Relaxed structures: LiFeSn2O6

In LiFeSn2O6, a fraction x of the Sn atoms was replaced by Zr. Every composition used one cell of 10 atoms with 2 of these sites, and the atoms and the lattice relaxed.

LiFeSn2O6 (R3), spin-polarized, not the ground state, relaxed in HSE06 (our DFT code):
{"group": "R3", "cell": {"a": 5.247, "c": 13.972}, "sites": [["Fe", "3a", 0, 0, 0.2833], ["Li", "3a", 0, 0, 0.0082], ["O", "9b", 0.0109, 0.3192, 0.8841], ["O", "9b", 0.0195, 0.7171, 0.3877], ["Sn", "3a", 0, 0, 0.4901], ["Sn", "3a", 0, 0, 0.7873]]}

LiFeSn2O6 (R3), spin-polarized, not the ground state, relaxed in PBEsol (our DFT code):
{"group": "R3", "cell": {"a": 5.269, "c": 13.94}, "sites": [["Fe", "3a", 0, 0, 0.7184], ["Li", "3a", 0, 0, 0.9933], ["O", "9b", 0.0265, 0.3478, 0.7809], ["O", "9b", 0.0477, 0.6825, 0.2792], ["Sn", "3a", 0, 0, 0.2137], ["Sn", "3a", 0, 0, 0.5099]]}

LiFeSn2O6 (R3), spin-polarized, not the ground state, relaxed in r2SCAN (our DFT code):
{"group": "R3", "cell": {"a": 5.259, "c": 13.963}, "sites": [["Fe", "3a", 0, 0, 0.7173], ["Li", "3a", 0, 0, 0.9936], ["O", "9b", 0.0259, 0.3485, 0.7817], ["O", "9b", 0.0486, 0.6841, 0.2789], ["Sn", "3a", 0, 0, 0.2131], ["Sn", "3a", 0, 0, 0.5098]]}

LiFeSn2O6 (R3), spin-polarized, not the ground state, relaxed in OFR2 (VASP):
{"group": "R3", "cell": {"a": 5.265, "c": 13.923}, "sites": [["Fe", "3a", 0, 0, 0.2824], ["Li", "3a", 0, 0, 0.0037], ["O", "9b", 0.011, 0.3168, 0.8864], ["O", "9b", 0.0137, 0.7129, 0.3875], ["Sn", "3a", 0, 0, 0.4909], ["Sn", "3a", 0, 0, 0.7859]]}

LiFeZrSnO6 (R3), spin-polarized, not the ground state, relaxed in PBEsol (our DFT code):
{"group": "R3", "cell": {"a": 5.3, "c": 13.866}, "sites": [["Fe", "3a", 0, 0, 0.7155], ["Li", "3a", 0, 0, 0.9935], ["O", "9b", 0.0329, 0.3455, 0.7829], ["O", "9b", 0.0553, 0.6881, 0.2801], ["Sn", "3a", 0, 0, 0.2153], ["Zr", "3a", 0, 0, 0.5024]]}

LiFeZrSnO6 (R3), spin-polarized, not the ground state, relaxed in r2SCAN (our DFT code):
{"group": "R3", "cell": {"a": 5.304, "c": 13.905}, "sites": [["Fe", "3a", 0, 0, 0.2856], ["Li", "3a", 0, 0, 0.0065], ["O", "9b", 0.0129, 0.3675, 0.5498], ["O", "9b", 0.0241, 0.7225, 0.3865], ["Sn", "3a", 0, 0, 0.7853], ["Zr", "3a", 0, 0, 0.498]]}

LiFeZr2O6 (R3), spin-polarized, relaxed in PBEsol (our DFT code):
{"group": "R3", "cell": {"a": 5.33, "c": 13.859}, "sites": [["Fe", "3a", 0, 0, 0.2836], ["Li", "3a", 0, 0, 0.0051], ["O", "9b", 0.0101, 0.3617, 0.5513], ["O", "9b", 0.0238, 0.7235, 0.3874], ["Zr", "3a", 0, 0, 0.4969], ["Zr", "3a", 0, 0, 0.7827]]}

LiFeZr2O6 (R3), spin-polarized, relaxed in r2SCAN (our DFT code):
{"group": "R3", "cell": {"a": 5.345, "c": 13.945}, "sites": [["Fe", "3a", 0, 0, 0.7152], ["Li", "3a", 0, 0, 0.9956], ["O", "9b", 0.0276, 0.3432, 0.7821], ["O", "9b", 0.0574, 0.691, 0.2795], ["Zr", "3a", 0, 0, 0.2175], ["Zr", "3a", 0, 0, 0.5024]]}

LiFeZr2O6 (R3), spin-polarized, relaxed in OFR2 (VASP):
{"group": "R3", "cell": {"a": 5.328, "c": 13.871}, "sites": [["Fe", "3a", 0, 0, 0.7155], ["Li", "3a", 0, 0, 0.9979], ["O", "9b", 0.0292, 0.3451, 0.7813], ["O", "9b", 0.0554, 0.6883, 0.2794], ["Zr", "3a", 0, 0, 0.218], ["Zr", "3a", 0, 0, 0.5021]]}
